Relaxed structures from a DFT study of an O vacancy in amorphous In-Ga-Zn oxide (In:Ga:Zn = 3:2:1)

They can include metastable forms and reference structures, such as a clean host or a free molecule. Learned potentials proposed many of the starting structures, and made any amorphous part.

A periodic cell (Ga24In36O101Zn12, charge +2), relaxed in HSE06:
173
Lattice="13.0773 0 0 0 13.0773 0 0 0 13.0773" pbc="T T T"
O 7.36 1.119 0.008
In 1.099 3.9 0.322
O 5.333 6.643 0.467
Ga 11.854 1.354 0.638
In 10.57 9.402 0.592
In 8.862 12.76 0.605
O 0.925 10.464 0.664
In 8.998 5.082 0.898
O 12.612 8.213 0.985
O 2.966 12.381 0.987
O 2.912 4.781 1.087
O 3.234 8.957 1.202
O 7.772 11.146 1.219
O 1.963 2.169 1.28
O 0.011 0.178 1.424
O 4.971 1.341 1.498
Zn 7.673 8.359 1.456
In 6.828 2.372 1.639
O 5.421 3.955 1.747
Ga 1.305 8.806 1.667
O 11.37 2.421 2.065
O 0.214 4.632 2.06
O 10.478 5.834 2.128
O 7.858 6.51 2.123
O 8.542 3.488 2.234
In 12.413 6.5 2.238
O 10.897 10.874 2.16
In 3.642 2.896 2.26
In 12.889 11.346 2.316
O 9.49 8.665 2.398
O 6.124 9.255 2.417
Zn 4.255 12.807 2.359
O 9.177 0.483 2.497
In 5.966 5.829 2.461
O 1.413 7.077 2.465
Ga 2.691 5.792 2.627
Ga 4.375 8.661 2.718
Ga 9.705 2.195 2.807
Ga 6.926 10.922 2.822
Zn 1.27 0.887 2.942
Ga 12.57 3.397 3.146
O 4.229 6.816 3.079
O 0.786 9.702 3.219
O 3.169 0.931 3.528
O 5.774 12.218 3.462
Ga 9.918 10.06 3.556
In 9.478 6.846 3.69
O 6.831 2.045 3.773
O 3.074 4.395 3.944
O 0.7 2.359 3.97
O 0.615 12.327 4.037
O 8.354 10.958 4.099
O 11.834 7.075 4.227
O 3.72 9.421 4.249
O 6.288 4.95 4.342
Zn 9.232 12.947 4.374
Ga 6.276 0.544 4.624
O 9.51 2.197 4.631
O 11.759 3.994 4.63
Zn 12.759 8.773 4.647
In 7.902 3.703 4.729
Zn 2.037 10.427 4.673
O 11.085 9.793 4.93
Zn 1.8 3.409 5.147
O 9.264 5.335 5.172
Ga 3.285 0.412 5.268
O 8.783 8.181 5.253
In 4.618 5.504 5.399
O 10.838 12.8 5.398
O 5.659 7.46 5.513
Ga 12.674 12.631 5.493
O 7.681 13.004 5.743
O 4.95 0.923 5.809
In 11.732 5.663 5.803
Ga 4.102 8.444 5.78
O 2.891 11.818 5.838
In 11.111 2.399 5.915
O 1.008 9.332 5.94
O 3.141 6.856 5.98
Ga 7.269 7.851 6.24
Zn 7.771 11.031 6.181
O 2.489 1.734 6.326
O 12.699 1.175 6.479
In 10.2 9.037 6.671
O 8.002 3.37 6.875
O 0.939 3.654 6.875
O 4.795 4.322 7.147
O 7.022 9.479 7.069
O 12.759 11.684 7.087
O 10.976 4.004 7.238
O 0.098 6.352 7.173
O 10.682 7.029 7.254
O 3.916 9.423 7.318
In 7.99 1.224 7.413
Ga 0.974 1.919 7.439
In 9.277 5.303 7.371
Zn 1.939 7.147 7.379
O 9.375 10.877 7.397
In 4.152 2.169 7.538
Ga 3.537 11.322 7.501
O 10.067 1.302 7.626
O 7.692 6.624 7.611
Ga 0.55 10.062 7.556
In 10.852 12.396 7.603
Zn 6.523 3.707 8.034
O 11.863 9.327 8.08
O 6.093 1.7 8.19
O 5.26 11.425 8.21
Zn 0.505 4.774 8.312
Ga 12.284 7.524 8.347
O 3.65 0.233 8.528
O 1.167 8.465 8.565
O 1.98 11.018 8.593
In 5.615 9.405 8.678
O 2.206 5.748 8.925
O 7.689 12.828 8.926
Ga 5.578 13.057 8.977
In 10.453 2.821 9.099
In 4.272 5.288 9.11
O 5.285 7.327 9.068
O 1.056 1.466 9.235
O 3.741 3.215 9.296
Ga 6.949 6.628 9.306
O 9.711 4.811 9.45
In 8.595 11.002 9.51
O 6.447 4.823 9.592
O 12.489 3.898 9.733
O 10.749 11.886 9.692
In 2.061 12.758 9.872
O 12.297 6.833 10.036
O 9.61 9.224 9.961
O 8.529 2.489 10.062
Zn 11.365 9.971 10.083
In 2.098 9.297 10.225
O 6.892 9.97 10.234
O 11.506 1.488 10.303
Ga 0.069 2.383 10.625
O 5.766 0.388 10.736
O 8.037 6.717 10.751
In 7.77 0.836 10.925
Ga 3.326 2.611 10.934
In 8.198 4.415 10.949
In 11.328 5.248 10.921
In 1.735 5.636 10.928
O 0.008 9.507 10.897
Ga 11.308 12.891 11.181
O 1.729 3.509 11.312
O 3.895 5.644 11.267
Ga 9.039 8.13 11.305
O 3.976 9.258 11.305
O 2.079 11.159 11.334
O 2.918 0.845 11.466
O 0.111 12.738 11.54
O 8.452 12.036 11.603
O 1.845 7.606 11.718
In 12.75 7.697 11.994
Ga 0.171 10.928 12.111
O 4.654 2.776 12.157
O 9.947 4.571 12.219
O 0.041 5.515 12.249
In 6.96 10.63 12.246
O 10.613 7.771 12.27
O 11.34 10.873 12.306
In 3.916 7.522 12.384
In 5.018 0.638 12.615
O 12.99 2.252 12.563
O 10.548 0.523 12.774
O 7.274 4.396 12.806
In 5.166 4.671 12.763
O 8.253 9.004 12.771
In 3.4 10.691 12.905
O 5.271 11.582 12.9
In 1.586 0.538 13.068

A periodic cell (Ga24In36O101Zn12, charge +2), relaxed in r2SCAN:
173
Lattice="13.0773 0 0 0 13.0773 0 0 0 13.0773" pbc="T T T"
In 1.555 0.582 0.073
In 1.079 3.944 0.284
O 5.356 6.686 0.481
In 10.527 9.384 0.591
O 0.983 10.396 0.638
In 8.819 12.819 0.608
Ga 11.827 1.335 0.682
In 8.924 5.119 0.853
O 2.92 4.844 0.995
O 12.566 8.227 1.008
O 2.904 12.366 1.051
O 3.251 8.911 1.171
O 7.728 11.189 1.224
O 1.865 2.23 1.322
O 13.047 0.152 1.5
Zn 7.668 8.363 1.491
O 4.9 1.294 1.554
Ga 1.308 8.738 1.65
In 6.788 2.343 1.661
O 5.387 3.941 1.726
O 11.317 2.468 2.03
O 0.268 4.61 2.109
O 10.461 5.81 2.076
O 7.836 6.53 2.128
O 10.862 10.88 2.149
In 3.599 2.883 2.234
O 8.446 3.567 2.229
In 12.388 6.467 2.245
In 12.885 11.243 2.254
O 8.993 0.645 2.445
In 5.929 5.828 2.449
O 1.387 7.038 2.44
O 9.51 8.657 2.439
O 6.136 9.254 2.45
Zn 4.145 12.797 2.455
Ga 2.658 5.743 2.6
Ga 4.375 8.641 2.731
Ga 9.655 2.318 2.796
Ga 6.888 10.956 2.833
Ga 12.531 3.386 3.143
O 4.169 6.811 3.098
Zn 1.035 0.73 3.179
O 0.824 9.61 3.219
O 5.704 12.212 3.497
O 2.961 0.855 3.599
Ga 9.902 10.075 3.573
In 9.521 6.812 3.688
O 6.674 2.082 3.786
O 2.978 4.284 3.823
O 8.388 11.07 4.022
O 0.436 2.237 4.139
O 0.453 12.076 4.119
O 11.79 7.082 4.237
O 3.82 9.564 4.233
Zn 9.142 0.02 4.322
O 6.151 4.928 4.316
O 11.568 4.041 4.516
Ga 6.173 0.57 4.638
O 9.386 2.27 4.605
Zn 2.028 10.524 4.626
In 7.781 3.719 4.737
Zn 12.815 8.66 4.652
Zn 1.778 3.325 5.035
O 11.217 10.096 4.952
O 10.897 0.101 5.065
O 8.973 5.439 5.15
O 8.904 8.335 5.184
Ga 12.092 11.853 5.298
Ga 3.151 0.451 5.369
In 4.602 5.607 5.435
O 5.651 7.469 5.501
O 7.624 13.069 5.7
O 4.851 0.944 5.837
In 11.114 2.273 5.798
Ga 4.827 9.14 5.75
In 11.95 5.513 5.894
O 0.988 9.445 5.938
O 2.9 11.812 5.88
O 2.884 6.476 6.006
Zn 7.812 11.115 6.044
Ga 7.319 7.984 6.086
O 6.531 9.715 6.264
O 2.393 1.835 6.409
O 0.858 3.891 6.695
O 0.292 6.673 6.816
Zn 2.261 8.076 6.812
In 10.241 8.977 6.758
O 7.968 3.375 6.868
O 12.528 1.388 7.053
O 10.898 3.99 7.11
O 12.552 11.672 7.073
O 4.792 4.322 7.164
Zn 1.783 5.449 7.231
O 10.81 6.957 7.228
O 3.755 9.412 7.241
In 9.274 5.385 7.272
In 7.955 1.206 7.415
O 9.116 10.602 7.361
O 9.98 1.325 7.631
In 4.147 2.192 7.562
Ga 0.922 2.253 7.573
O 7.857 6.984 7.587
Ga 0.469 10.162 7.594
Ga 3.455 11.36 7.588
Zn 6.51 3.704 8.003
O 11.907 9.246 8.085
O 6.07 1.675 8.238
In 11.494 13.063 8.24
Ga 12.534 7.449 8.26
O 3.646 0.184 8.506
O 1.231 8.527 8.467
O 5.11 11.247 8.482
O 1.841 11.111 8.603
O 2.402 5.949 8.943
O 7.604 12.764 8.911
In 10.416 2.918 9.003
O 5.333 7.345 9.012
Ga 5.564 12.992 9.008
In 4.351 5.315 9.183
Ga 7.039 6.735 9.222
O 1.122 1.578 9.325
O 3.708 3.228 9.32
In 5.251 9.371 9.329
O 9.621 4.93 9.372
In 8.621 10.966 9.406
O 6.507 4.913 9.486
O 10.774 11.731 9.731
O 12.192 3.721 9.876
O 9.608 9.165 9.92
In 2.039 12.789 9.933
O 8.538 2.512 10.046
O 12.547 6.728 9.966
Zn 11.38 9.83 9.958
O 11.503 1.15 10.117
In 2.031 9.197 10.223
O 6.98 9.901 10.339
Ga 13.007 2.282 10.651
In 1.544 5.608 10.738
O 5.754 0.331 10.764
O 7.952 6.772 10.791
In 7.758 0.847 10.897
In 8.151 4.456 10.907
In 11.265 5.308 10.857
O 13.037 9.465 10.897
Ga 3.244 2.631 10.954
O 4.024 9.13 11.104
O 1.653 3.541 11.305
O 3.87 5.608 11.29
Ga 9.014 8.145 11.302
O 2.123 11.05 11.323
Ga 11.249 12.661 11.33
O 2.896 0.832 11.52
O 0.156 12.693 11.542
O 8.515 12.068 11.605
O 1.822 7.586 11.726
In 12.742 7.656 12.034
Ga 0.222 10.888 12.089
O 4.586 2.749 12.18
O 9.887 4.628 12.175
O 10.625 7.75 12.202
O 13.05 5.515 12.27
In 7.016 10.672 12.294
In 3.852 7.44 12.4
O 11.394 10.942 12.4
In 4.988 0.634 12.636
O 12.953 2.179 12.558
O 10.522 0.555 12.78
O 7.216 4.393 12.762
In 5.108 4.664 12.775
O 8.366 9.04 12.84
O 5.231 11.532 12.884
In 3.357 10.688 12.971
O 7.268 1.121 13.057

A periodic cell (Ga24In36O101Zn12, charge +2), relaxed in HSE06:
173
Lattice="13.0773 0 0 0 13.0773 0 0 0 13.0773" pbc="T T T"
In 1.558 0.584 0.062
In 1.059 3.946 0.268
O 5.337 6.68 0.472
In 10.532 9.389 0.594
In 8.801 12.866 0.601
Ga 11.842 1.327 0.687
O 0.983 10.415 0.656
In 8.932 5.122 0.85
O 2.891 4.857 0.997
O 12.591 8.21 0.998
O 2.983 12.408 0.952
O 3.249 8.929 1.161
O 7.742 11.223 1.219
O 1.867 2.241 1.279
O 13.067 0.144 1.5
Zn 7.672 8.358 1.498
O 4.884 1.333 1.567
In 6.771 2.35 1.679
O 5.407 3.967 1.693
Ga 1.311 8.741 1.654
O 11.324 2.451 2.037
In 3.588 2.957 2.127
O 0.214 4.613 2.066
O 10.452 5.834 2.077
O 7.825 6.519 2.126
O 8.455 3.546 2.173
In 12.383 6.475 2.249
O 10.888 10.834 2.159
In 12.886 11.239 2.262
O 9.022 0.638 2.446
O 9.506 8.649 2.444
O 6.138 9.276 2.43
In 5.924 5.83 2.452
O 1.384 7.041 2.453
Zn 4.132 12.827 2.456
Ga 2.663 5.762 2.604
Ga 4.381 8.655 2.713
Ga 9.653 2.319 2.784
Ga 6.898 10.971 2.82
Ga 12.528 3.392 3.135
O 4.179 6.829 3.073
Zn 1.005 0.702 3.215
O 0.833 9.614 3.22
O 5.722 12.233 3.474
O 2.913 0.746 3.62
Ga 9.9 10.06 3.575
In 9.514 6.807 3.688
O 6.715 2.079 3.788
O 2.973 4.273 3.778
O 8.394 11.063 4.014
O 0.455 2.254 4.11
O 0.399 12.058 4.13
O 11.793 7.079 4.234
O 3.836 9.56 4.223
Zn 9.142 0.026 4.319
O 6.136 4.915 4.314
O 11.603 4.041 4.534
Ga 6.175 0.576 4.631
O 9.4 2.301 4.591
Zn 12.81 8.672 4.64
Zn 2.038 10.5 4.649
In 7.773 3.717 4.759
Zn 1.801 3.308 5.021
O 11.199 10.089 4.967
O 10.873 0.102 5.108
O 8.961 5.436 5.145
O 8.909 8.323 5.192
Ga 12.061 11.848 5.318
Ga 3.157 0.42 5.386
In 4.63 5.609 5.471
O 5.659 7.464 5.509
Ga 4.83 9.133 5.743
O 7.621 13.068 5.697
O 4.849 0.958 5.816
In 11.095 2.288 5.808
In 11.947 5.523 5.892
O 2.91 11.788 5.906
O 2.904 6.463 6.018
O 0.976 9.434 5.952
Zn 7.818 11.105 6.032
Ga 7.322 7.99 6.089
O 6.529 9.713 6.239
O 2.402 1.805 6.421
O 0.897 3.866 6.692
O 0.285 6.646 6.839
Zn 2.263 8.068 6.823
In 10.241 8.978 6.761
O 7.956 3.355 6.867
O 12.5 1.402 7.059
O 10.886 3.999 7.104
O 12.53 11.671 7.09
O 4.794 4.315 7.179
Zn 1.79 5.436 7.235
O 10.809 6.964 7.211
O 3.752 9.402 7.219
In 9.28 5.395 7.261
In 7.941 1.185 7.414
O 9.096 10.575 7.369
Ga 0.92 2.232 7.559
In 4.144 2.175 7.574
O 7.852 6.971 7.577
Ga 0.462 10.163 7.6
Ga 3.45 11.318 7.607
O 9.957 1.323 7.656
Zn 6.508 3.68 8.023
O 11.906 9.24 8.089
O 6.066 1.656 8.226
In 11.484 13.072 8.247
Ga 12.534 7.451 8.262
O 3.656 0.172 8.509
O 1.23 8.53 8.481
O 1.829 11.115 8.607
O 5.07 11.218 8.557
O 7.579 12.755 8.921
In 10.395 2.916 8.997
O 2.416 5.918 8.953
O 5.346 7.358 9.034
Ga 5.55 12.98 9.035
In 4.362 5.304 9.189
Ga 7.046 6.735 9.215
O 1.111 1.56 9.313
O 3.747 3.214 9.337
O 9.625 4.924 9.352
In 5.269 9.364 9.403
In 8.623 10.974 9.405
O 6.516 4.92 9.483
O 10.765 11.737 9.732
O 12.167 3.686 9.869
O 9.605 9.19 9.938
In 2.046 12.787 9.929
O 12.523 6.734 9.963
Zn 11.382 9.838 9.97
O 11.501 1.129 10.119
O 8.545 2.522 10.082
In 2.013 9.19 10.24
O 6.998 9.922 10.362
Ga 12.995 2.255 10.641
In 1.569 5.603 10.745
O 5.729 0.404 10.77
In 11.286 5.285 10.831
O 7.978 6.79 10.766
In 7.729 0.871 10.905
In 8.179 4.483 10.894
O 13.038 9.459 10.92
Ga 3.245 2.638 10.965
O 4.004 9.113 11.121
O 1.654 3.548 11.297
O 3.89 5.606 11.286
Ga 9.021 8.161 11.31
O 2.124 11.039 11.319
Ga 11.251 12.652 11.339
O 2.882 0.842 11.501
O 8.502 12.113 11.612
O 0.162 12.686 11.552
O 1.822 7.569 11.719
In 12.736 7.643 12.029
Ga 0.225 10.888 12.104
O 4.548 2.762 12.23
O 9.897 4.694 12.163
O 13.057 5.511 12.234
O 10.634 7.797 12.214
In 7.051 10.688 12.306
In 3.841 7.426 12.402
O 11.398 10.94 12.4
O 12.948 2.175 12.546
In 4.961 0.628 12.655
O 7.239 4.439 12.725
In 5.157 4.676 12.74
O 10.537 0.54 12.798
O 8.367 9.047 12.849
O 5.25 11.526 12.824
In 3.384 10.686 12.941
O 7.247 1.145 13.074

A periodic cell (Ga24In36O101Zn12, charge +2), relaxed in r2SCAN:
173
Lattice="13.0773 0 0 0 13.0773 0 0 0 13.0773" pbc="T T T"
In 1.112 3.959 0.296
O 5.486 6.925 0.464
In 10.482 9.399 0.609
O 0.979 10.55 0.603
Ga 11.823 1.343 0.692
In 8.781 12.91 0.726
O 3.107 12.592 0.899
O 2.981 4.928 1.001
In 9.012 5.136 0.985
Zn 7.153 8.018 0.993
O 12.624 8.248 0.965
In 6.808 2.67 1.107
O 3.236 8.965 1.086
O 7.886 11.13 1.169
O 1.956 2.249 1.298
O 0.04 0.207 1.463
O 5.108 1.451 1.564
Ga 1.298 8.815 1.594
O 5.398 4.084 1.855
O 11.237 2.43 2.081
O 0.224 4.607 2.079
O 10.91 10.982 2.08
O 10.5 5.799 2.214
In 12.435 6.505 2.226
O 7.857 6.562 2.168
In 3.659 2.901 2.289
O 8.348 3.541 2.278
O 6.126 9.182 2.306
In 12.913 11.37 2.319
O 1.441 7.1 2.445
Zn 4.338 12.906 2.386
O 9.703 8.654 2.471
O 8.835 0.661 2.577
Ga 2.713 5.795 2.635
Ga 4.359 8.671 2.637
In 6.014 5.855 2.685
Ga 6.999 10.791 2.734
Ga 9.563 2.296 2.866
Zn 1.25 0.896 2.958
Ga 12.5 3.374 3.129
O 4.243 6.854 3.11
O 0.842 9.711 3.17
O 5.844 12.144 3.26
O 3.14 0.942 3.532
Ga 10.072 10.117 3.517
In 9.567 6.99 3.736
O 2.967 4.301 3.788
O 0.559 2.286 4.02
O 8.473 10.966 3.962
O 3.762 9.569 4.12
O 0.676 12.288 4.114
O 11.872 7.076 4.23
Zn 9.172 12.916 4.325
O 11.576 3.961 4.559
O 6.288 4.968 4.555
Zn 12.864 8.718 4.602
Zn 2.042 10.574 4.595
O 9.219 2.372 4.667
O 10.966 0.25 4.86
O 11.257 9.869 4.885
Zn 1.785 3.387 5.038
In 8.034 4.015 5.025
Ga 6.011 12.54 5.066
Ga 3.231 0.49 5.303
O 9.338 5.596 5.298
O 8.776 8.412 5.451
Ga 12.595 12.749 5.476
O 5.795 7.738 5.646
Ga 4.866 9.372 5.614
O 6.065 10.76 5.594
O 7.725 12.951 5.663
O 4.989 0.799 5.751
In 11.027 2.288 5.815
In 11.874 5.56 5.821
In 4.832 5.796 5.763
O 2.956 11.847 5.842
O 1.081 9.43 5.912
Zn 7.964 10.725 6.004
O 2.97 6.428 6.087
O 2.495 1.842 6.368
O 12.678 1.206 6.617
Ga 7.392 7.914 6.573
O 0.882 3.803 6.735
In 10.435 9.034 6.65
O 0.3 6.587 6.797
Zn 2.349 8.079 6.792
O 8.055 3.322 7.021
O 12.544 11.676 7.008
O 10.945 3.905 7.211
O 3.834 9.428 7.159
O 9.498 10.898 7.194
In 7.915 1.105 7.308
O 4.939 4.296 7.266
Zn 1.771 5.393 7.256
O 10.875 6.989 7.294
O 9.992 1.204 7.546
Ga 0.906 2.121 7.501
In 9.483 5.408 7.541
Ga 0.5 10.165 7.531
In 4.187 2.181 7.586
Ga 3.471 11.344 7.56
O 7.686 6.428 7.654
O 7.176 9.313 7.749
O 11.99 9.243 8.083
In 10.942 12.498 8.058
O 6.09 1.609 8.235
Zn 6.627 3.612 8.218
Ga 12.63 7.412 8.271
O 1.282 8.481 8.434
O 3.652 0.209 8.475
O 5.051 11.24 8.537
O 1.86 11.091 8.556
O 7.618 12.653 8.876
In 10.35 2.733 9.037
O 2.422 5.876 8.96
O 5.338 7.204 9.028
Ga 5.554 12.943 9.021
In 5.415 9.289 9.125
In 8.422 10.581 9.076
O 0.937 1.425 9.229
In 4.359 5.249 9.236
O 3.758 3.185 9.36
Ga 6.997 6.551 9.371
O 9.74 4.831 9.551
O 6.485 4.752 9.733
O 9.563 8.849 9.727
O 10.442 11.385 9.72
In 2.08 12.813 9.896
O 12.085 3.301 10.05
O 12.579 6.63 9.97
Zn 11.304 9.634 9.957
O 11.156 0.741 10.098
O 8.488 2.482 10.059
In 2.055 9.259 10.167
O 6.972 9.89 10.436
Ga 12.718 1.658 10.668
O 5.757 0.255 10.781
In 7.759 0.744 10.801
In 1.629 5.663 10.801
In 11.425 5.053 10.944
O 7.937 6.652 10.917
O 4.071 9.178 10.915
O 13.03 9.533 10.864
Ga 3.368 2.699 11.046
In 8.207 4.385 11.042
O 3.952 5.74 11.331
Ga 9.028 8.062 11.274
O 2.138 11.082 11.296
Ga 10.591 12.402 11.34
O 0.346 12.877 11.435
O 3.007 0.898 11.47
O 1.883 3.69 11.452
O 1.846 7.651 11.703
O 8.68 12.124 11.692
In 12.755 7.686 11.976
Ga 0.191 11.028 12.017
O 10.659 7.86 12.191
O 4.748 2.828 12.26
O 9.918 4.605 12.303
O 13.062 5.536 12.306
In 3.938 7.621 12.295
In 7.095 10.682 12.304
O 11.376 10.989 12.353
O 12.944 2.176 12.548
In 4.96 0.595 12.657
O 8.329 8.93 12.807
O 10.487 0.557 12.867
O 7.313 1.114 12.922
O 7.194 4.389 12.903
In 4.995 4.826 12.902
In 3.36 10.782 12.95
O 5.303 11.502 12.945
In 1.581 0.664 13.046

A periodic cell (Ga24In36O101Zn12, charge +2), relaxed in HSE06:
173
Lattice="13.0773 0 0 0 13.0773 0 0 0 13.0773" pbc="T T T"
In 1.106 3.959 0.296
O 5.455 6.978 0.38
In 10.485 9.4 0.605
O 0.967 10.546 0.602
Ga 11.819 1.334 0.7
In 8.747 12.945 0.716
O 12.649 8.211 0.95
In 6.77 2.711 1.039
O 2.976 4.915 1.003
In 9.008 5.136 0.981
Zn 7.116 8.001 0.977
O 3.062 12.604 0.963
O 3.22 8.982 1.088
O 7.847 11.172 1.143
O 1.952 2.26 1.293
O 0.041 0.206 1.465
O 5.093 1.474 1.539
Ga 1.298 8.793 1.6
O 5.398 4.111 1.861
O 0.174 4.597 2.042
O 11.234 2.421 2.089
O 10.948 10.932 2.079
O 8.349 3.508 2.182
O 10.488 5.816 2.201
O 7.829 6.547 2.168
In 12.434 6.496 2.221
In 3.651 2.924 2.264
O 6.122 9.197 2.289
In 12.93 11.371 2.315
Zn 4.35 12.949 2.405
O 1.444 7.083 2.457
O 9.702 8.641 2.463
O 8.869 0.648 2.575
Ga 2.733 5.798 2.631
Ga 4.366 8.67 2.614
Ga 6.998 10.798 2.716
Ga 9.544 2.302 2.847
In 6.037 5.817 2.775
Zn 1.265 0.885 2.967
Ga 12.496 3.367 3.126
O 4.274 6.851 3.058
O 0.847 9.71 3.161
O 5.85 12.146 3.26
Ga 10.08 10.097 3.506
O 3.151 0.962 3.559
In 9.573 6.985 3.722
O 2.959 4.295 3.765
O 8.488 10.96 3.928
O 0.572 2.293 3.999
O 3.773 9.545 4.113
O 0.652 12.285 4.114
O 11.874 7.075 4.212
Zn 9.182 12.909 4.315
O 9.232 2.428 4.644
O 11.62 3.961 4.582
O 6.298 4.95 4.63
Zn 12.863 8.727 4.589
Zn 2.053 10.558 4.601
O 10.957 0.269 4.889
O 11.246 9.852 4.885
Zn 1.792 3.371 5.037
In 8.052 4.027 5.116
Ga 6.029 12.512 5.068
Ga 3.256 0.486 5.319
O 9.348 5.618 5.3
O 8.776 8.434 5.466
Ga 12.589 12.766 5.481
Ga 4.876 9.358 5.602
O 6.092 10.724 5.562
O 5.806 7.721 5.659
O 7.738 12.934 5.658
O 5.009 0.751 5.771
In 11.02 2.296 5.82
In 11.864 5.582 5.801
O 2.949 11.847 5.848
In 4.864 5.797 5.86
O 1.072 9.431 5.917
Zn 7.991 10.688 5.962
O 2.997 6.425 6.112
O 2.524 1.821 6.4
O 12.687 1.229 6.6
Ga 7.403 7.908 6.579
In 10.442 9.051 6.654
O 0.929 3.78 6.751
O 0.284 6.562 6.808
Zn 2.354 8.084 6.794
O 8.034 3.25 7.042
O 12.529 11.694 7.016
O 3.84 9.428 7.139
O 10.908 3.91 7.206
O 9.489 10.889 7.2
In 7.909 1.068 7.306
O 4.942 4.278 7.308
Zn 1.771 5.394 7.266
O 10.885 7.02 7.277
Ga 0.918 2.106 7.508
Ga 0.493 10.178 7.528
O 9.989 1.193 7.566
In 4.177 2.16 7.64
In 9.53 5.459 7.576
O 7.708 6.409 7.638
Ga 3.465 11.337 7.562
O 7.179 9.285 7.769
O 11.991 9.253 8.084
In 10.923 12.486 8.068
O 6.081 1.574 8.236
Zn 6.627 3.565 8.261
Ga 12.641 7.424 8.272
O 1.274 8.48 8.43
O 3.647 0.188 8.517
O 5.069 11.236 8.487
O 1.855 11.091 8.561
O 7.623 12.652 8.882
In 10.326 2.734 9.031
O 2.422 5.833 8.981
O 5.351 7.18 8.98
Ga 5.556 12.919 9.028
In 5.42 9.28 9.094
In 8.41 10.575 9.075
O 0.938 1.41 9.238
In 4.366 5.239 9.253
Ga 7.002 6.54 9.349
O 3.795 3.173 9.402
O 9.747 4.829 9.55
O 6.502 4.753 9.737
O 9.546 8.865 9.736
O 10.415 11.388 9.72
In 2.09 12.809 9.926
O 12.541 6.649 9.967
Zn 11.293 9.644 9.96
O 11.16 0.717 10.116
O 8.495 2.494 10.092
O 12.052 3.277 10.05
In 2.037 9.27 10.155
O 6.943 9.934 10.428
Ga 12.71 1.644 10.667
O 5.761 0.262 10.779
In 7.752 0.753 10.79
In 1.657 5.663 10.824
O 4.054 9.129 10.777
In 11.437 5.041 10.93
O 7.95 6.67 10.883
O 13.029 9.538 10.868
In 8.214 4.413 11.044
Ga 3.386 2.712 11.088
O 3.945 5.743 11.326
Ga 9.019 8.081 11.281
O 2.16 11.065 11.312
Ga 10.571 12.4 11.348
O 0.382 12.869 11.445
O 3.024 0.907 11.506
O 1.893 3.692 11.472
O 1.847 7.657 11.687
O 8.662 12.151 11.694
In 12.754 7.682 11.958
Ga 0.188 11.029 12.019
In 3.947 7.657 12.21
O 10.663 7.913 12.186
O 4.766 2.867 12.291
O 9.915 4.671 12.289
O 13.075 5.534 12.27
In 7.069 10.701 12.296
O 11.375 10.994 12.342
O 12.935 2.16 12.545
In 4.965 0.594 12.65
O 8.302 8.943 12.803
O 10.48 0.544 12.89
O 7.291 1.131 12.908
O 7.183 4.436 12.885
In 4.984 4.881 12.921
O 5.25 11.504 12.912
In 3.296 10.822 13.027
In 1.577 0.681 13.057
